Relaxed structures from a DFT study of Al at the Σ5 (310)[001] symmetric tilt grain boundary in bcc Mo

They can include metastable forms and reference structures, such as a clean host or a free molecule. Learned potentials proposed many of the starting structures, and made any amorphous part.

A bicrystal and its third vector (AlMo129), relaxed in r2SCAN:
130
Lattice="7.8769 4.9818 -0.0058 -7.8769 4.9818 -0.0016 -0.0069 -0.0196 26.3922" pbc="T T T"
Mo -4.723 4.441 0.002
Mo -1.575 4.439 0.007
Mo 1.576 4.443 -0.003
Mo 4.726 4.444 0.002
Mo 0 9.423 0.002
Mo -1.992 1.5 1.199
Mo 1.158 1.498 1.195
Mo -3.57 6.478 1.195
Mo -0.416 6.474 1.195
Mo 2.735 6.48 1.196
Mo -3.469 3.495 2.12
Mo -0.32 3.493 2.121
Mo 2.83 3.494 2.113
Mo -1.895 8.476 2.112
Mo 1.256 8.477 2.114
Mo -0.335 0.483 3.119
Mo -5.061 5.466 3.106
Mo -1.91 5.468 3.116
Mo 1.24 5.466 3.106
Mo 4.393 5.466 3.114
Mo -1.901 2.492 4.121
Mo 1.25 2.496 4.117
Mo -3.476 7.475 4.118
Mo -0.326 7.473 4.115
Mo 2.825 7.478 4.117
Mo -6.63 4.482 5.111
Mo -3.48 4.48 5.107
Mo -0.329 4.481 5.108
Mo 2.826 4.48 5.105
Mo 5.974 4.478 5.103
Mo -0.327 1.489 6.102
Mo -5.049 6.469 6.088
Mo -1.902 6.475 6.11
Mo 1.245 6.469 6.085
Mo 4.397 6.471 6.097
Mo -5.054 3.487 7.114
Mo -1.905 3.489 7.107
Mo 1.247 3.488 7.109
Mo 4.397 3.485 7.098
Mo -0.331 8.464 7.091
Mo -6.627 5.477 8.096
Mo -3.48 5.48 8.092
Mo -0.327 5.479 8.095
Mo 2.82 5.479 8.099
Mo 5.971 5.483 8.091
Mo -3.476 2.487 9.086
Mo -0.328 2.49 9.091
Mo 2.817 2.475 9.077
Mo -1.911 7.477 9.125
Mo 1.252 7.45 9.069
Mo -0.308 9.493 10.036
Mo -5.051 4.495 10.09
Mo -1.911 4.476 10.093
Mo 1.244 4.487 10.095
Mo 4.378 4.502 10.067
Mo -1.895 1.45 11.106
Mo 1.252 1.49 11.098
Mo -3.478 6.442 11.083
Mo -0.314 6.452 11.07
Mo 2.823 6.465 11.092
Al -1.925 8.472 11.946
Mo -3.575 3.457 12.004
Mo -0.416 3.477 12.003
Mo 2.763 3.468 11.996
Mo 1.13 8.463 11.986
Mo -0.023 0.499 13.202
Mo -4.718 5.489 13.201
Mo -1.577 5.509 13.19
Mo 1.565 5.486 13.204
Mo 4.712 5.488 13.237
Mo 0.408 3.441 14.389
Mo 3.561 3.442 14.388
Mo -2.74 3.453 14.387
Mo -1.17 8.403 14.409
Mo 1.999 8.418 14.372
Mo -1.278 1.448 15.313
Mo 1.873 1.438 15.305
Mo -2.85 6.422 15.319
Mo 0.306 6.43 15.304
Mo 3.46 6.428 15.302
Mo 5.05 4.448 16.308
Mo -4.411 4.455 16.309
Mo -1.252 4.453 16.314
Mo 1.897 4.453 16.301
Mo 0.308 9.428 16.294
Mo -2.84 2.443 17.313
Mo 0.311 2.439 17.313
Mo 3.462 2.442 17.314
Mo -1.265 7.426 17.318
Mo 1.883 7.428 17.313
Mo -5.987 5.443 18.293
Mo -2.835 5.44 18.297
Mo 0.314 5.44 18.298
Mo 3.465 5.441 18.291
Mo 6.613 5.441 18.293
Mo -1.262 3.449 19.296
Mo 5.041 3.448 19.292
Mo -4.413 3.45 19.295
Mo 1.889 3.451 19.29
Mo 0.315 8.432 19.285
Mo 0.312 1.45 20.304
Mo -4.415 6.431 20.295
Mo -1.263 6.431 20.3
Mo 1.888 6.432 20.299
Mo 5.038 6.432 20.298
Mo -5.989 4.441 21.297
Mo -2.838 4.441 21.297
Mo 0.311 4.441 21.298
Mo 3.461 4.441 21.293
Mo 6.612 4.441 21.293
Mo -1.263 2.456 22.283
Mo 1.886 2.456 22.276
Mo -2.839 7.438 22.278
Mo 0.312 7.438 22.276
Mo 3.462 7.438 22.276
Mo 0.319 0.447 23.278
Mo -4.407 5.43 23.28
Mo -1.256 5.43 23.281
Mo 1.895 5.429 23.28
Mo 5.046 5.429 23.281
Mo -2.847 3.457 24.284
Mo 0.304 3.457 24.287
Mo 3.455 3.457 24.281
Mo -1.271 8.438 24.282
Mo 1.88 8.438 24.279
Mo -1.172 1.458 25.205
Mo 1.98 1.457 25.199
Mo -2.748 6.441 25.2
Mo 0.406 6.444 25.201
Mo 3.556 6.44 25.2
